Relaxed surfaces of SSe7Ge8 (Cc)

Miller indices refer to the conventional cell with roughly a = 8.8 Å, b = 15.2 Å, c = 11.3 Å, beta = 87.5°. A slab's termination, or an adsorbate's site, needn't be the most stable one. Unless it was free, the lattice is the bulk crystal's, which may come from another functional.

A (001) slab (16 Ge, 2 S and 14 Se atoms), relaxed in r2SCAN+rVV10 with the first 16 atoms held:
32
Lattice="8.818 0 0 -4.4335 7.6224 0 0 0 22.3607" pbc="T T F"
Se 2.25 1.674 9.425
Se -2.175 5.481 9.511
Se 2.32 5.485 9.525
Se 6.729 1.649 9.617
Ge 3.987 3.562 9.636
Ge 4.07 7.375 9.612
Ge -0.411 3.585 9.696
Ge -0.468 7.404 9.678
Ge 0.24 1.718 12.664
Ge 3.537 3.743 12.741
Ge 1.395 7.548 12.713
Ge -2.028 5.726 12.834
Se 2.775 1.28 12.896
Se 6.035 3.253 12.919
Se 0.497 5.144 12.859
S 3.817 7.038 12.949
Ge 1.7 1.61 6.965
Ge -2.683 5.551 7.028
Ge 6.261 1.664 7.129
Ge 1.797 5.47 7.054
Se 0.049 3.578 7.186
Se 4.512 3.563 7.151
Se 0.092 7.383 7.217
S 4.499 7.384 7.245
Se -0.01 2.257 15.139
Se 5.517 0.355 15.215
Se 3.254 4.217 15.218
Ge 0.742 4.71 15.324
Se -2.259 6.116 15.327
Ge 4.029 6.665 15.318
Ge 3.013 0.914 15.385
Ge 6.312 2.788 15.377

A (11-2) slab (48 Ge, 6 S and 42 Se atoms), relaxed in r2SCAN+rVV10 with the first 48 atoms held:
96
Lattice="8.818 0 0 -0.5724 19.928 0 0 0 29.0509" pbc="T T F"
Ge 0.817 13.919 11.321
Ge 5.269 13.985 11.31
Se 0.187 3.921 11.523
Se 8.513 7.602 11.729
Ge 6.48 3.429 11.836
Ge 6.014 7.313 12.241
Ge 7.488 17.052 12.347
Ge 3.09 17.068 12.409
Se 3.59 12.52 12.552
S 7.977 12.548 12.568
S 3.506 2.421 12.683
Ge 1.084 1.868 12.782
Se 2.953 6.041 12.944
Ge 0.453 5.716 13.308
Se 1.327 15.409 13.345
Ge 0.743 10.865 13.399
Se 5.821 15.413 13.358
Ge 5.348 10.917 13.57
Se 6.849 0.864 13.709
Ge 4.314 0.371 13.77
Se 6.238 4.551 14.1
Ge 3.708 4.073 14.428
Ge 7.571 13.914 14.514
Ge 3.033 13.929 14.585
Se 3.575 9.383 14.674
Se 7.908 9.384 14.719
Se 0.719 19.188 14.859
Ge 7.039 18.684 14.995
Se 0.776 2.973 15.075
Se 1.318 12.233 15.462
Ge 7.068 2.611 15.555
Se 5.797 12.364 15.606
Ge 0.836 7.74 15.681
Ge 5.202 7.674 15.693
Se 3.999 17.604 15.894
Se 4.079 1.358 16.1
Ge 1.474 17.113 16.208
Ge 1.58 1.068 16.613
Ge 3.054 10.808 16.718
Ge 7.475 10.824 16.781
S 3.543 6.304 16.939
Se 7.974 6.275 16.924
S 7.319 16.104 17.054
Ge 4.896 15.552 17.154
Se 6.765 19.724 17.315
Se 1.387 9.169 17.729
Se 5.711 9.164 17.716
Ge 4.265 19.4 17.679
Ge 6.326 0.132 7.191
Se 4.609 10.046 7.17
Ge 2.23 9.414 7.594
S 3.914 18.705 8.102
Se 7.969 18.964 8.149
S 7.919 8.57 8.317
Ge 5.571 8.081 8.495
Se 7.394 12.122 8.6
Se 6.33 1.841 8.954
Ge 5.111 11.666 9.119
Ge 5.377 17.047 9.14
Ge 0.816 17.21 9.102
Se 2.442 7.198 9.235
Ge -0.096 6.587 9.403
Se 1.856 10.852 9.59
Ge 8.173 10.302 10.033
Ge 4.226 0.043 10.066
Ge 7.988 0.411 10.165
Se 3.569 15.608 10.343
Se 7.964 15.64 10.311
Se 5.714 5.55 10.469
Ge 3.237 5.05 10.654
Se 5.229 9.387 10.71
Ge 2.674 9.003 11.107
Se 1.532 18.603 11.064
Se 5.667 18.577 11.167
Ge 5.261 4.735 17.761
Ge 0.901 4.651 18.049
Se 1.912 14.521 18
Ge 8.113 14.07 18.203
Se 1.259 18.158 18.52
Ge 3.08 7.599 18.926
Ge 7.523 7.75 18.889
Ge 7.535 17.65 18.879
Se 3.76 3.093 19.046
Ge 2.92 12.386 18.961
Se 7.972 3 19.116
Se 5.224 12.87 19.167
Se 4.634 16.695 19.405
Ge 5.815 1.744 19.901
Se 5.741 6.052 19.937
Ge 2.154 16.214 19.882
Se 1.454 6.006 20.029
Se 7.945 15.01 20.456
Ge 5.51 14.735 20.851
Ge 3.872 4.504 21.089
Ge 7.52 4.451 21.086
Se 5.765 2.882 22.091
